Relaxed structures from a DFT study of these cases:
- interstitial N in VSi2 (P6222)
- off-center N on V's site in VSi2 (P6222)
- off-center N on Si's site in VSi2 (P6222)

They can include metastable forms and reference structures, such as a clean host or a free molecule. Learned potentials proposed many of the starting structures, and made any amorphous part.

A periodic cell (NSi162V81), relaxed in r2SCAN:
244
Lattice="13.5865 0 0 -6.7932 11.7662 0 0 0 18.989" pbc="T T T"
Si 1.129 0.623 1.021
Si 10.153 0.639 1.026
V -1.132 1.961 1
V 3.401 1.96 1.048
V 7.921 1.962 1.048
Si 1.169 3.283 1.026
Si 10.193 3.299 1.021
Si -1.17 4.566 1.03
V 1.131 5.883 1.045
V 10.182 5.887 1.043
Si -1.107 7.21 1.049
Si 5.636 8.479 1.049
V -5.653 9.801 1.043
V 3.398 9.805 1.045
Si 5.699 11.123 1.03
Si 5.639 0.639 1.055
Si 5.683 3.283 1.055
Si 3.372 4.561 1.053
Si 7.89 4.563 1.051
V 5.658 5.882 1.053
Si 3.423 7.206 1.053
Si 7.949 7.206 1.051
Si -3.42 8.482 1.051
Si 1.106 8.482 1.053
V -1.129 9.806 1.053
Si -3.361 11.126 1.051
Si 1.157 11.127 1.053
Si 0.031 1.3 3.058
Si 11.291 2.622 3.058
V 0.014 3.942 3.095
Si -2.274 5.233 3.147
Si 6.803 10.455 3.147
V 4.515 11.747 3.095
V 6.803 0.005 3.168
Si 4.525 1.277 3.164
Si 9.062 1.276 3.162
Si 2.26 2.646 3.162
Si 6.797 2.645 3.164
V 4.519 3.917 3.168
V 9.054 3.929 3.153
Si 2.262 5.201 3.162
Si 6.792 5.2 3.163
Si 0.004 6.579 3.155
Si 4.526 6.563 3.165
Si 9.051 6.569 3.163
V -2.263 7.847 3.164
V 2.264 7.844 3.163
V 6.792 7.841 3.164
Si -4.523 9.119 3.163
Si 0.003 9.126 3.165
Si 4.525 9.109 3.155
Si -2.263 10.489 3.163
Si 2.266 10.487 3.162
V -4.526 11.759 3.153
Si 12.578 0.39 5.041
Si -1.256 3.532 5.041
Si 3.425 0.633 5.272
Si 7.966 0.641 5.276
V 1.038 1.954 5.274
V 5.661 1.961 5.27
V 10.284 1.968 5.274
Si 3.356 3.281 5.276
Si 7.897 3.289 5.272
Si 1.132 4.56 5.279
Si 5.684 4.555 5.274
Si 10.164 4.582 5.293
V -1.137 5.909 5.287
V 3.389 5.876 5.275
V 7.918 5.885 5.278
Si -3.424 7.215 5.278
Si 1.108 7.21 5.274
Si 5.633 7.193 5.277
Si -1.104 8.496 5.277
Si 3.421 8.479 5.274
Si 7.953 8.473 5.278
V -3.389 9.804 5.278
V 1.14 9.813 5.275
V 5.666 9.78 5.287
Si -5.636 11.106 5.293
Si -1.155 11.134 5.274
Si 3.397 11.129 5.279
N -1.132 1.961 5.703
Si 1.108 0.616 7.424
Si 5.64 0.645 7.385
Si 10.15 0.617 7.411
V 3.397 1.96 7.383
V 7.925 1.962 7.383
Si 1.172 3.305 7.411
Si 5.682 3.277 7.385
Si 10.214 3.306 7.424
Si -1.158 4.579 7.406
Si 3.371 4.562 7.387
Si 7.893 4.558 7.39
V -3.402 5.894 7.397
V 1.137 5.897 7.39
V 5.658 5.878 7.386
Si -1.102 7.217 7.399
Si 3.42 7.203 7.384
Si 7.951 7.203 7.39
Si -3.422 8.485 7.39
Si 1.109 8.485 7.384
Si 5.631 8.471 7.399
V -5.656 9.794 7.397
V -1.129 9.81 7.386
V 3.391 9.792 7.39
Si -3.364 11.13 7.39
Si 1.158 11.126 7.387
Si 5.687 11.109 7.406
V -1.132 1.961 7.568
V 6.797 0.001 9.496
V 11.328 0.018 9.514
Si 4.529 1.275 9.497
Si 9.053 1.284 9.507
Si 2.269 2.638 9.507
Si 6.793 2.648 9.497
V -0.006 3.904 9.514
V 4.525 3.921 9.496
V 9.05 3.936 9.509
Si -2.266 5.215 9.508
Si 2.263 5.197 9.498
Si 6.788 5.202 9.498
Si 0.001 6.567 9.503
Si 4.527 6.566 9.497
Si 9.054 6.568 9.504
V -2.264 7.845 9.502
V 2.264 7.844 9.497
V 6.793 7.843 9.502
Si -4.525 9.12 9.504
Si 0.002 9.122 9.497
Si 4.528 9.122 9.503
Si -2.259 10.487 9.498
Si 2.265 10.491 9.498
Si 6.795 10.473 9.508
V -4.521 11.753 9.509
Si 0.028 1.257 9.571
Si 11.294 2.665 9.571
Si 3.428 0.638 11.611
Si 7.948 0.639 11.609
Si 12.472 0.632 11.634
V 1.141 1.963 11.627
V 5.661 1.961 11.607
V 10.181 1.959 11.627
Si -1.15 3.29 11.634
Si 3.374 3.283 11.609
Si 7.894 3.284 11.611
Si 1.161 4.563 11.612
Si 5.684 4.561 11.606
Si 10.214 4.565 11.615
V -1.133 5.887 11.615
V 3.395 5.883 11.607
V 7.924 5.882 11.609
Si -3.422 7.207 11.611
Si 1.108 7.206 11.607
Si 5.633 7.204 11.607
Si -1.104 8.484 11.607
Si 3.421 8.483 11.607
Si 7.951 8.481 11.611
V -3.395 9.806 11.609
V 1.134 9.805 11.607
V 5.661 9.801 11.615
Si -5.685 11.123 11.615
Si -1.156 11.128 11.606
Si 3.368 11.126 11.612
Si 1.107 0.635 13.72
Si 5.635 0.638 13.715
Si 10.161 0.635 13.721
V -1.132 1.961 13.725
V 3.397 1.961 13.717
V 7.925 1.961 13.717
Si 1.161 3.287 13.721
Si 5.687 3.284 13.715
Si 10.215 3.287 13.72
Si -1.159 4.567 13.722
Si 3.373 4.561 13.715
Si 7.898 4.562 13.717
V -3.397 5.886 13.718
V 1.133 5.885 13.716
V 5.66 5.882 13.716
Si -1.106 7.21 13.716
Si 3.422 7.205 13.715
Si 7.951 7.204 13.717
Si -3.422 8.484 13.717
Si 1.106 8.484 13.715
Si 5.634 8.478 13.716
V -5.66 9.802 13.718
V -1.131 9.806 13.716
V 3.396 9.803 13.716
Si -3.369 11.127 13.717
Si 1.156 11.127 13.715
Si 5.687 11.121 13.722
V 2.267 -0.001 15.822
V 6.793 0 15.823
V 11.321 -0.001 15.821
Si 0.003 1.277 15.82
Si 4.531 1.278 15.824
Si 9.053 1.277 15.823
Si 2.269 2.645 15.823
Si 6.791 2.644 15.824
Si 11.32 2.645 15.82
V 0.001 3.923 15.821
V 4.529 3.922 15.823
V 9.055 3.923 15.822
Si -2.264 5.204 15.821
Si 2.266 5.201 15.822
Si 6.791 5.199 15.824
Si 0.002 6.57 15.822
Si 4.528 6.565 15.823
Si 9.056 6.567 15.823
V -2.264 7.845 15.824
V 2.264 7.844 15.823
V 6.793 7.843 15.824
Si -4.528 9.121 15.823
Si 0 9.123 15.823
Si 4.527 9.118 15.822
Si -2.263 10.489 15.824
Si 2.262 10.488 15.822
Si 6.793 10.485 15.821
Si 3.425 0.637 17.93
Si 7.951 0.638 17.931
Si 12.482 0.631 17.915
V 1.133 1.959 17.922
V 5.661 1.961 17.933
V 10.189 1.963 17.922
Si -1.16 3.291 17.915
Si 3.371 3.284 17.931
Si 7.897 3.285 17.93
Si 1.157 4.566 17.924
Si 5.685 4.56 17.933
Si 10.212 4.57 17.918
V -1.133 5.89 17.926
V 3.396 5.883 17.932
V 7.924 5.884 17.931
Si -3.422 7.21 17.929
Si 1.107 7.209 17.931
Si 5.634 7.202 17.932
Si -1.106 8.486 17.932
Si 3.422 8.479 17.931
Si 7.951 8.479 17.929
V -3.395 9.805 17.931
V 1.133 9.806 17.932
V 5.662 9.799 17.926
Si -5.684 11.118 17.918
Si -1.157 11.128 17.933
Si 3.371 11.122 17.924

A periodic cell (NSi162V80), relaxed in r2SCAN:
243
Lattice="13.5865 0 0 -6.7932 11.7662 0 0 0 18.989" pbc="T T T"
Si 1.093 0.606 1.037
Si 10.091 0.651 1.031
Si 1.135 3.291 1.043
Si 10.228 3.257 1.036
Si 7.91 4.546 1.047
Si 5.639 8.416 1.048
V 3.399 9.81 1.048
Si 5.626 0.636 1.057
V 3.39 1.967 1.058
V 7.899 1.956 1.055
Si 5.682 3.281 1.054
Si -1.159 4.536 1.076
Si 3.35 4.55 1.054
V 1.134 5.887 1.052
V 5.657 5.872 1.052
V 10.197 5.866 1.055
Si -1.105 7.188 1.062
Si 3.415 7.199 1.054
Si 7.96 7.187 1.05
Si -3.417 8.471 1.059
Si 1.108 8.482 1.055
V -1.134 9.803 1.056
V 7.94 9.761 1.06
Si 5.698 10.929 1.076
Si -3.373 11.116 1.061
Si 1.153 11.127 1.051
N 12.839 0.88 1.379
V 11.365 0.049 3.107
Si -0.09 1.42 3.069
V 2.243 0.017 3.152
Si 4.521 1.284 3.163
Si 9.077 1.302 3.158
Si 2.241 2.644 3.16
Si 6.789 2.642 3.165
Si 11.333 2.637 3.167
V 0.003 3.934 3.191
V 4.534 3.927 3.163
V 9.066 3.919 3.157
Si -2.258 5.209 3.173
Si 2.267 5.2 3.166
Si 6.799 5.195 3.161
Si 0.005 6.569 3.169
Si 4.533 6.567 3.164
Si 9.063 6.563 3.167
V -2.258 7.847 3.171
V 6.804 7.832 3.166
V 2.273 7.854 3.167
Si -4.516 9.112 3.171
Si 0.003 9.126 3.164
Si 4.547 9.127 3.161
Si -2.267 10.493 3.167
Si 2.279 10.503 3.158
Si 6.826 10.461 3.196
V 0 11.765 3.165
Si 12.511 0.649 5.248
Si 3.42 0.64 5.271
Si 7.96 0.642 5.268
V 1.14 1.962 5.293
V 5.665 1.962 5.275
V 10.186 1.969 5.288
Si -1.158 3.289 5.289
Si 3.373 3.284 5.27
Si 7.905 3.285 5.274
Si 1.164 4.563 5.284
Si 5.689 4.562 5.274
Si 10.219 4.56 5.279
V -1.13 5.889 5.284
V 3.401 5.888 5.274
V 7.93 5.881 5.275
Si -3.419 7.206 5.278
Si 1.114 7.209 5.276
Si 5.641 7.204 5.276
Si -1.1 8.486 5.276
Si 3.431 8.49 5.272
Si 7.954 8.485 5.277
V -3.394 9.806 5.278
V 1.146 9.809 5.267
V 5.67 9.802 5.28
Si -5.682 11.144 5.277
Si -1.156 11.131 5.274
Si 3.396 11.141 5.276
Si 1.108 0.64 7.392
Si 5.637 0.64 7.383
Si 10.166 0.643 7.386
V -1.131 1.961 7.395
V 3.396 1.964 7.383
V 7.928 1.963 7.385
Si 1.159 3.286 7.389
Si 5.689 3.285 7.384
Si 10.218 3.287 7.39
Si -1.157 4.564 7.389
Si 3.374 4.563 7.383
Si 7.902 4.561 7.385
V -3.394 5.887 7.389
V 1.135 5.889 7.387
V 5.663 5.884 7.385
Si -1.104 7.211 7.389
Si 3.425 7.209 7.384
Si 7.954 7.205 7.386
Si -3.421 8.485 7.386
Si 1.111 8.489 7.383
Si 5.638 8.486 7.386
V -5.66 9.807 7.384
V -1.13 9.809 7.384
V 3.401 9.81 7.382
Si -3.369 11.13 7.386
Si 1.162 11.131 7.38
Si 5.688 11.138 7.378
V 2.266 0 9.496
V 6.794 0 9.493
V 11.323 0.001 9.493
Si 0.002 1.278 9.498
Si 4.529 1.278 9.494
Si 9.057 1.278 9.494
Si 2.266 2.645 9.495
Si 6.793 2.644 9.494
Si 11.321 2.646 9.497
V 0.001 3.923 9.495
V 4.53 3.922 9.494
V 9.057 3.923 9.496
Si -2.265 5.202 9.498
Si 2.266 5.2 9.494
Si 6.794 5.2 9.494
Si 0 6.568 9.496
Si 4.529 6.568 9.493
Si 9.058 6.568 9.496
V -2.264 7.845 9.496
V 2.265 7.845 9.494
V 6.794 7.845 9.495
Si -4.529 9.123 9.496
Si 0.001 9.122 9.494
Si 4.529 9.122 9.493
Si -2.264 10.489 9.495
Si 2.264 10.489 9.492
Si 6.792 10.489 9.492
Si 3.423 0.637 11.606
Si 7.95 0.637 11.603
Si 12.48 0.636 11.603
V 1.132 1.961 11.606
V 5.66 1.96 11.604
V 10.19 1.961 11.604
Si -1.158 3.285 11.603
Si 3.371 3.283 11.605
Si 7.898 3.283 11.604
Si 1.159 4.561 11.605
Si 5.686 4.56 11.604
Si 10.214 4.56 11.607
V -1.132 5.884 11.605
V 3.397 5.883 11.604
V 7.925 5.883 11.604
Si -3.423 7.205 11.606
Si 1.107 7.206 11.604
Si 5.635 7.205 11.604
Si -1.106 8.483 11.606
Si 3.423 8.483 11.603
Si 7.951 8.483 11.606
V -3.397 9.804 11.606
V 1.132 9.805 11.603
V 5.661 9.804 11.602
Si -5.687 11.127 11.606
Si -1.159 11.127 11.604
Si 3.37 11.126 11.602
Si 1.101 0.64 13.72
Si 5.631 0.637 13.714
Si 10.162 0.637 13.709
V 3.393 1.96 13.715
V 7.922 1.96 13.712
V 12.452 1.96 13.704
Si 1.154 3.284 13.715
Si 5.685 3.282 13.713
Si 10.218 3.278 13.717
Si -1.159 4.56 13.714
Si 3.367 4.561 13.714
Si 7.899 4.559 13.712
V 1.131 5.883 13.713
V 5.659 5.882 13.713
V 10.189 5.881 13.716
Si -1.108 7.203 13.716
Si 3.42 7.206 13.712
Si 7.951 7.204 13.714
Si -3.424 8.482 13.717
Si 1.103 8.482 13.714
Si 5.634 8.483 13.713
V -1.137 9.804 13.715
V 3.394 9.805 13.711
V 7.923 9.804 13.719
Si -3.377 11.125 13.717
Si 1.155 11.126 13.714
Si 5.688 11.125 13.71
Si -0.02 1.269 15.828
Si 4.522 1.273 15.825
Si 9.056 1.273 15.814
Si 2.26 2.644 15.821
Si 6.787 2.638 15.822
Si 11.333 2.649 15.832
V -0.005 3.921 15.824
V 4.528 3.92 15.82
V 9.056 3.918 15.821
Si -2.261 5.189 15.827
Si 2.263 5.2 15.824
Si 6.791 5.194 15.822
Si -0.003 6.559 15.826
Si 4.525 6.566 15.818
Si 9.057 6.561 15.824
V -2.266 7.836 15.826
V 2.262 7.843 15.823
V 6.792 7.842 15.82
Si -4.534 9.118 15.828
Si -0.006 9.117 15.824
Si 4.528 9.125 15.821
Si -2.272 10.482 15.828
Si 2.259 10.484 15.824
Si 6.78 10.494 15.829
V -4.541 11.761 15.835
V -0.009 11.76 15.824
V 4.525 11.765 15.805
Si 3.412 0.633 17.938
Si 7.945 0.633 17.931
V 1.157 1.969 17.897
V 5.654 1.956 17.936
V 10.172 1.955 17.912
Si 3.369 3.282 17.934
Si 7.898 3.277 17.931
Si 10.219 4.547 17.932
Si 1.156 4.552 17.933
Si 5.684 4.556 17.931
V -1.126 5.865 17.944
V 3.399 5.886 17.931
V 7.923 5.875 17.927
Si -3.424 7.197 17.934
Si 1.109 7.204 17.933
Si 5.633 7.194 17.921
Si -1.108 8.473 17.938
Si 3.422 8.485 17.936
Si 7.949 8.469 17.931
V -3.403 9.796 17.939
V 1.123 9.799 17.93
V 5.652 9.819 17.937
Si -1.167 11.122 17.935
Si 3.384 11.135 17.926
Si 12.417 0.748 17.981
Si -1.112 3.195 18.002
Si -5.725 11.128 17.951

A periodic cell (NSi162V80), relaxed in r2SCAN:
243
Lattice="13.5865 0 0 -6.7932 11.7662 0 0 0 18.989" pbc="T T T"
Si 1.149 0.632 1.067
Si 5.636 0.639 1.057
Si 10.13 0.639 1.081
V 3.414 1.961 1.062
V 7.908 1.961 1.062
Si 1.192 3.283 1.081
Si 5.686 3.283 1.057
Si 10.173 3.29 1.067
Si -1.151 4.622 1.123
Si 3.365 4.555 1.058
Si 7.901 4.558 1.058
V 1.15 5.901 1.063
V 5.662 5.884 1.056
V 10.186 5.885 1.069
Si -1.105 7.209 1.066
Si 3.422 7.206 1.056
Si 7.949 7.205 1.06
Si -3.421 8.483 1.06
Si 1.107 8.482 1.056
Si 5.634 8.48 1.066
V -5.657 9.804 1.069
V -1.133 9.804 1.056
V 3.379 9.788 1.063
Si -3.372 11.13 1.058
Si 1.164 11.134 1.058
Si 5.68 11.067 1.123
Si -0.053 1.351 3.087
Si 11.375 2.572 3.087
V 2.267 0.005 3.172
Si 4.535 1.278 3.171
Si 9.057 1.286 3.173
Si 2.265 2.636 3.173
Si 6.788 2.644 3.171
V 0.005 3.925 3.172
V 4.532 3.924 3.168
V 9.055 3.918 3.172
Si -2.277 5.2 3.19
Si 2.266 5.197 3.167
Si 6.792 5.197 3.168
Si -0.002 6.564 3.171
Si 4.529 6.564 3.167
Si 9.053 6.571 3.172
V 2.264 7.844 3.166
V 6.795 7.837 3.173
V -2.266 7.852 3.173
Si -4.525 9.118 3.172
Si 0 9.124 3.167
Si 4.53 9.124 3.171
Si -2.264 10.491 3.168
Si 2.263 10.492 3.167
Si 6.806 10.489 3.19
V -0.004 11.765 3.168
V 4.524 11.763 3.172
Si 3.422 0.641 5.28
Si 7.951 0.638 5.278
Si 12.495 0.648 5.26
V 1.131 1.956 5.272
V 5.661 1.961 5.281
V 10.191 1.966 5.272
Si -1.173 3.274 5.26
Si 3.371 3.284 5.278
Si 7.9 3.282 5.28
Si 1.155 4.557 5.28
Si 5.686 4.561 5.279
Si 10.218 4.551 5.283
V -1.132 5.883 5.279
V 3.396 5.884 5.277
V 7.927 5.881 5.278
Si -3.422 7.205 5.279
Si 1.108 7.206 5.279
Si 5.634 7.205 5.277
Si -1.105 8.484 5.277
Si 3.42 8.483 5.279
Si 7.951 8.484 5.279
V -3.398 9.808 5.278
V 1.133 9.804 5.277
V 5.661 9.805 5.279
Si -5.689 11.137 5.283
Si -1.157 11.127 5.279
Si 3.374 11.131 5.28
Si 1.107 0.642 7.387
Si 5.635 0.638 7.388
Si 10.164 0.642 7.382
V -1.132 1.961 7.389
V 3.398 1.961 7.388
V 7.924 1.961 7.388
Si 1.159 3.28 7.382
Si 5.687 3.284 7.388
Si 10.215 3.28 7.387
Si -1.157 4.554 7.378
Si 3.37 4.56 7.386
Si 7.899 4.56 7.386
V -3.397 5.883 7.385
V 1.132 5.882 7.386
V 5.661 5.883 7.387
Si -1.107 7.205 7.387
Si 3.423 7.205 7.387
Si 7.951 7.205 7.387
Si -3.422 8.483 7.387
Si 1.106 8.483 7.387
Si 5.636 8.484 7.387
V -5.661 9.805 7.385
V -1.132 9.805 7.387
V 3.397 9.806 7.386
Si -3.37 11.128 7.386
Si 1.159 11.128 7.386
Si 5.686 11.135 7.378
V 2.265 0 9.493
V 6.793 0 9.495
V 11.321 -0.001 9.49
Si 0.001 1.277 9.491
Si 4.529 1.278 9.496
Si 9.056 1.275 9.493
Si 2.266 2.647 9.493
Si 6.793 2.644 9.496
Si 11.321 2.645 9.491
V 0.001 3.923 9.49
V 4.529 3.922 9.495
V 9.057 3.922 9.493
Si -2.262 5.2 9.489
Si 2.266 5.201 9.494
Si 6.793 5.199 9.496
Si 0.001 6.568 9.494
Si 4.529 6.566 9.496
Si 9.058 6.567 9.494
V -2.264 7.845 9.495
V 2.264 7.844 9.495
V 6.793 7.844 9.495
Si -4.529 9.122 9.494
Si 0 9.122 9.496
Si 4.527 9.12 9.494
Si -2.264 10.489 9.496
Si 2.263 10.488 9.494
Si 6.791 10.488 9.489
Si 3.423 0.638 11.603
Si 7.951 0.638 11.604
Si 12.481 0.635 11.593
V 1.133 1.96 11.597
V 5.661 1.961 11.605
V 10.189 1.962 11.597
Si -1.159 3.287 11.593
Si 3.371 3.284 11.604
Si 7.899 3.284 11.603
Si 1.158 4.563 11.6
Si 5.686 4.561 11.605
Si 10.215 4.566 11.596
V -1.132 5.886 11.6
V 3.396 5.883 11.605
V 7.924 5.884 11.604
Si -3.423 7.207 11.603
Si 1.106 7.207 11.604
Si 5.635 7.205 11.605
Si -1.106 8.483 11.605
Si 3.423 8.481 11.604
Si 7.952 8.481 11.603
V -3.396 9.804 11.604
V 1.133 9.805 11.605
V 5.661 9.802 11.6
Si -5.686 11.123 11.596
Si -1.157 11.127 11.605
Si 3.371 11.125 11.6
Si 1.116 0.632 13.699
Si 5.638 0.639 13.715
Si 10.16 0.639 13.701
V -1.132 1.961 13.684
V 3.399 1.96 13.712
V 7.923 1.962 13.712
Si 1.162 3.283 13.701
Si 5.684 3.283 13.715
Si 10.206 3.29 13.699
Si -1.164 4.562 13.701
Si 3.37 4.562 13.715
Si 7.894 4.562 13.713
V 1.133 5.884 13.71
V 5.659 5.884 13.716
V 10.185 5.885 13.708
Si -1.105 7.205 13.715
Si 3.422 7.207 13.716
Si 7.949 7.208 13.715
Si -3.42 8.481 13.715
Si 1.107 8.481 13.716
Si 5.634 8.484 13.715
V -5.656 9.803 13.708
V -1.13 9.805 13.716
V 3.396 9.805 13.71
Si -3.365 11.126 13.713
Si 1.159 11.127 13.715
Si 5.692 11.126 13.701
V 6.798 0.001 15.826
V 11.319 -0.001 15.792
Si 0.007 1.293 15.775
Si 4.529 1.277 15.825
Si 9.059 1.279 15.824
Si 2.263 2.643 15.824
Si 6.793 2.645 15.825
Si 11.315 2.629 15.775
V 0.003 3.923 15.792
V 4.524 3.921 15.826
V 9.054 3.926 15.819
Si -2.27 5.207 15.813
Si 2.261 5.198 15.827
Si 6.791 5.201 15.825
Si -0.002 6.563 15.827
Si 4.527 6.57 15.826
Si 9.055 6.568 15.826
V -2.264 7.841 15.827
V 2.264 7.844 15.829
V 6.793 7.847 15.827
Si -4.527 9.12 15.826
Si 0.002 9.119 15.826
Si 4.531 9.126 15.827
Si -2.263 10.487 15.825
Si 2.268 10.49 15.827
Si 6.799 10.481 15.813
V -4.525 11.763 15.819
Si 12.535 0.509 17.818
Si -1.213 3.413 17.818
Si 3.427 0.634 17.935
Si 7.951 0.644 17.935
V 1.105 1.949 17.924
V 5.661 1.961 17.938
V 10.217 1.973 17.924
Si 3.371 3.278 17.935
Si 7.895 3.288 17.935
Si 1.145 4.544 17.95
Si 5.684 4.562 17.934
Si 10.189 4.569 17.941
V 3.397 5.88 17.936
V 7.917 5.889 17.936
Si -3.425 7.207 17.941
Si 1.111 7.201 17.939
Si 5.633 7.206 17.936
Si -1.104 8.482 17.936
Si 3.418 8.487 17.939
Si 7.953 8.481 17.941
V -3.388 9.799 17.936
V 1.132 9.809 17.936
Si -5.661 11.119 17.941
Si -1.155 11.126 17.934
Si 3.384 11.145 17.95
V -1.129 5.859 17.96
V 5.658 9.829 17.96
N -1.132 1.961 18.726

A periodic cell (NSi161V81), relaxed in r2SCAN:
243
Lattice="13.5865 0 0 -6.7932 11.7662 0 0 0 18.989" pbc="T T T"
Si 1.116 0.638 0.973
Si 10.152 0.633 1.05
V 3.417 1.961 0.99
V 12.436 1.956 1.01
Si 1.199 3.259 1.026
V 7.92 9.803 1.045
Si 5.671 11.116 1.043
Si 5.617 0.646 1.075
V 7.93 1.962 1.053
Si 5.702 3.29 1.052
Si 10.219 3.282 1.051
Si -1.136 4.542 1.062
Si 3.362 4.511 1.097
Si 7.911 4.564 1.057
V -3.383 5.878 1.06
V 1.135 5.877 1.068
V 5.668 5.885 1.055
Si -1.102 7.196 1.058
Si 3.421 7.192 1.063
Si 7.953 7.206 1.055
Si -3.423 8.491 1.056
Si 1.108 8.48 1.06
Si 5.633 8.478 1.055
V -1.145 9.806 1.066
V 3.389 9.802 1.056
Si -3.384 11.146 1.061
Si 1.146 11.13 1.059
Si -0.106 1.166 3.031
V 6.779 0.011 3.169
V 2.2 0.163 3.16
Si 9.053 1.276 3.163
Si 4.451 1.402 3.164
Si 6.793 2.648 3.163
Si 11.327 2.63 3.164
V 0.059 3.797 3.174
V 9.072 3.922 3.166
V 4.593 3.963 3.167
Si 2.29 5.139 3.177
Si -2.252 5.184 3.166
Si 6.805 5.2 3.169
Si 0.01 6.558 3.169
Si 4.536 6.564 3.166
Si 9.067 6.573 3.164
V 2.265 7.822 3.172
V 6.799 7.848 3.166
V -2.262 7.854 3.158
Si -4.53 9.129 3.16
Si -0.006 9.122 3.168
Si 4.523 9.119 3.165
Si -2.281 10.54 3.167
Si 2.254 10.486 3.167
Si 6.801 10.476 3.163
V 4.511 11.75 3.169
N 1.333 2.145 3.446
Si 3.382 3.278 5.223
Si 3.443 0.644 5.284
Si 7.949 0.643 5.275
Si 12.468 0.646 5.281
V 1.132 1.982 5.27
V 5.676 1.967 5.284
V 10.183 1.965 5.273
Si -1.173 3.288 5.291
Si 7.905 3.288 5.275
Si 1.158 4.577 5.29
Si 5.699 4.568 5.287
Si 10.216 4.566 5.276
V -1.133 5.885 5.272
V 3.405 5.899 5.277
V 7.937 5.89 5.277
Si -3.411 7.21 5.274
Si 1.101 7.209 5.276
Si 5.644 7.211 5.275
Si -1.113 8.49 5.274
Si 3.425 8.485 5.28
Si 7.961 8.489 5.274
V -3.395 9.811 5.271
V 1.128 9.809 5.277
V 5.666 9.815 5.271
Si -5.685 11.131 5.286
Si -1.16 11.138 5.273
Si 3.363 11.128 5.283
Si 1.113 0.642 7.408
Si 5.637 0.645 7.388
Si 10.168 0.644 7.388
V -1.126 1.968 7.397
V 3.397 1.964 7.393
V 7.928 1.964 7.385
Si 1.158 3.29 7.408
Si 5.687 3.287 7.387
Si 10.218 3.286 7.386
Si -1.155 4.565 7.389
Si 3.38 4.552 7.359
Si 7.904 4.566 7.386
V -3.394 5.887 7.385
V 1.138 5.888 7.387
V 5.667 5.891 7.389
Si -1.103 7.209 7.384
Si 3.427 7.209 7.388
Si 7.955 7.21 7.386
Si -3.421 8.49 7.383
Si 1.108 8.487 7.386
Si 5.639 8.489 7.385
V -5.66 9.811 7.388
V -1.131 9.81 7.384
V 3.397 9.808 7.389
Si -3.37 11.133 7.387
Si 1.16 11.13 7.386
Si 5.687 11.132 7.388
V 2.267 0 9.501
V 6.794 0.002 9.495
V 11.322 0 9.499
Si -0.004 1.28 9.505
Si 4.531 1.278 9.497
Si 9.058 1.279 9.496
Si 2.271 2.646 9.504
Si 6.795 2.647 9.495
Si 11.322 2.647 9.497
V 0 3.926 9.501
V 4.53 3.925 9.492
V 9.059 3.924 9.496
Si -2.264 5.203 9.496
Si 2.272 5.199 9.489
Si 6.796 5.201 9.495
Si 0.002 6.569 9.496
Si 4.53 6.568 9.496
Si 9.06 6.568 9.495
V -2.263 7.846 9.494
V 2.266 7.845 9.495
V 6.795 7.846 9.495
Si -4.528 9.123 9.495
Si 0 9.124 9.495
Si 4.529 9.123 9.496
Si -2.263 10.489 9.495
Si 2.265 10.491 9.495
Si 6.793 10.49 9.496
Si 3.425 0.638 11.605
Si 7.952 0.639 11.605
Si 12.48 0.639 11.605
V 1.134 1.962 11.606
V 5.663 1.962 11.604
V 10.189 1.962 11.604
Si -1.159 3.286 11.605
Si 3.374 3.286 11.605
Si 7.9 3.284 11.605
Si 1.162 4.565 11.602
Si 5.688 4.563 11.604
Si 10.216 4.563 11.605
V -1.131 5.884 11.604
V 3.398 5.884 11.604
V 7.926 5.884 11.604
Si -3.421 7.206 11.604
Si 1.108 7.206 11.605
Si 5.636 7.206 11.605
Si -1.105 8.483 11.605
Si 3.423 8.483 11.605
Si 7.953 8.483 11.604
V -3.395 9.805 11.604
V 1.132 9.805 11.605
V 5.661 9.805 11.604
Si -5.687 11.126 11.604
Si -1.157 11.126 11.604
Si 3.37 11.127 11.605
Si 1.107 0.637 13.709
Si 5.636 0.638 13.712
Si 10.161 0.639 13.713
V -1.134 1.962 13.709
V 3.397 1.96 13.71
V 7.925 1.961 13.714
Si 1.156 3.286 13.709
Si 5.688 3.284 13.713
Si 10.214 3.284 13.713
Si -1.159 4.563 13.713
Si 3.37 4.563 13.715
Si 7.9 4.561 13.714
V -3.397 5.883 13.714
V 1.132 5.884 13.714
V 5.661 5.883 13.715
Si -1.106 7.205 13.715
Si 3.422 7.205 13.715
Si 7.952 7.205 13.714
Si -3.421 8.482 13.714
Si 1.106 8.482 13.716
Si 5.634 8.482 13.714
V -5.661 9.804 13.712
V -1.132 9.805 13.714
V 3.395 9.805 13.714
Si -3.368 11.125 13.713
Si 1.157 11.127 13.715
Si 5.684 11.126 13.71
Si -0.008 1.269 15.806
Si 4.53 1.277 15.819
Si 9.053 1.274 15.823
Si 2.268 2.648 15.809
Si 6.792 2.642 15.825
Si 11.318 2.64 15.819
V 0 3.919 15.821
V 4.531 3.923 15.821
V 9.057 3.919 15.824
Si -2.265 5.197 15.824
Si 2.262 5.201 15.829
Si 6.793 5.198 15.825
Si -0.001 6.566 15.825
Si 4.526 6.561 15.828
Si 9.058 6.565 15.825
V -2.265 7.842 15.825
V 2.262 7.84 15.828
V 6.791 7.841 15.823
Si -4.529 9.119 15.822
Si -0.002 9.119 15.827
Si 4.523 9.116 15.824
Si -2.263 10.488 15.826
Si 2.26 10.484 15.825
Si 6.787 10.48 15.813
V -4.531 11.765 15.816
V -0.002 11.763 15.824
V 4.523 11.76 15.818
Si 3.416 0.632 17.917
Si 7.948 0.636 17.936
Si 12.477 0.629 17.915
V 1.125 1.96 17.883
V 5.649 1.96 17.94
V 10.187 1.958 17.93
Si -1.161 3.285 17.92
Si 3.371 3.287 17.917
Si 7.899 3.286 17.936
Si 1.146 4.556 17.943
Si 5.685 4.563 17.934
Si 10.216 4.56 17.934
V -1.135 5.882 17.934
V 3.393 5.876 17.95
V 7.927 5.881 17.935
Si -3.421 7.203 17.937
Si 1.105 7.2 17.939
Si 5.635 7.202 17.933
Si -1.108 8.483 17.939
Si 3.42 8.476 17.94
Si 7.952 8.477 17.932
V -3.397 9.802 17.933
V 1.128 9.803 17.937
V 5.659 9.798 17.927
Si -5.691 11.111 17.911
Si -1.159 11.129 17.941
Si 3.366 11.121 17.931
